Computed properties of Sc2Au3Zn (P-3m1)

This crystal was built from Sc2Ir3Zn (P-3m1; itself a constructed crystal) by replacing Ir by Au.

Structure relaxed by r2SCAN in a DFT program. Relaxed separately: the hybrid HSE06.

Computing times, on virtual CPUs of a shared AMD EPYC server
Method | k-points | One run
r2SCAN | 9×9×7 | 40 s on 1 CPU
r2SCAN+SOC | 9×9×7 | 78 s on 1 CPU
HSE06 | 7×7×6 | 35 s on 4 CPUs
HISS+SOC | 7×7×6 | 86 s on 16 CPUs
One run is the wall time to compute the 6-atom cell from scratch, at fixed geometry with those k-points, plus any analysis of its bands, orbitals and charges, which differs between methods.

The plasma energy is the unscreened one, from the bands' slopes on the Fermi surface, which was sampled on a fine grid of its own, and not on the k-mesh. It is not the plasmon's energy, which is shifted by transitions between bands. Among metals that have been measured, Drude fits to optical data mostly come within 10% of such values for simple and noble metals. They are up to about 40% lower for transition metals and their compounds, and lower still for strongly correlated ones. The mean over directions is a root mean square. Spin-orbit coupling can matter with Au: in tests on metals with 5d elements, it lowered the plasma energy by 5% typically and 17% at most. The product ρλ of resistivity and mean free path follows from the Fermi surface alone, which was sampled on a fine grid of its own, and not on the k-mesh. It assumes one mean free path λ for all electrons, and gives neither ρ nor λ by itself. The smaller it is, the less resistivity a thin film's or wire's surfaces add. As a guide to real films it is rough: among metals that have been measured, fits to resistivity against thickness match it for some, and are larger for most, at times tenfold. The mean over directions is a harmonic one. Spin-orbit coupling can matter with Au: in tests on W and Pt, it raised ρλ by 10 to 25%. HSE06 tends to make a metal's bands too wide and its moments too large, so a GGA is often nearer to measurement.

data_Sc2Au3Zn
_symmetry_space_group_name_H-M 'P-3m1'
_symmetry_Int_Tables_number 164
_cell_length_a 4.696
_cell_length_b 4.696
_cell_length_c 5.702
_cell_angle_alpha 90
_cell_angle_beta 90
_cell_angle_gamma 120
loop_
_atom_site_label
_atom_site_fract_x
_atom_site_fract_y
_atom_site_fract_z
Sc1 0.3333 0.6667 0.2041
Zn1 0 0 0.5
Au1 0 0 0
Au2 0.6667 0.3333 0.2954

At 0 K, PBEsol in a DFT program finds it unstable against strain.

Property | r2SCAN | HSE06
Formation energy (eV/atom) | −0.724 | −0.705
Volume per atom (Å³) | 18.15 | 18.35
Drude plasma energy (mean over directions), in eV | 5.61 | n/a
Resistivity times mean free path, ρλ (mean over directions), in 10⁻¹⁶ Ω m² | 10.3 | n/a

It has no band gap in r2SCAN. It has none in HSE06 or HISS+SOC either.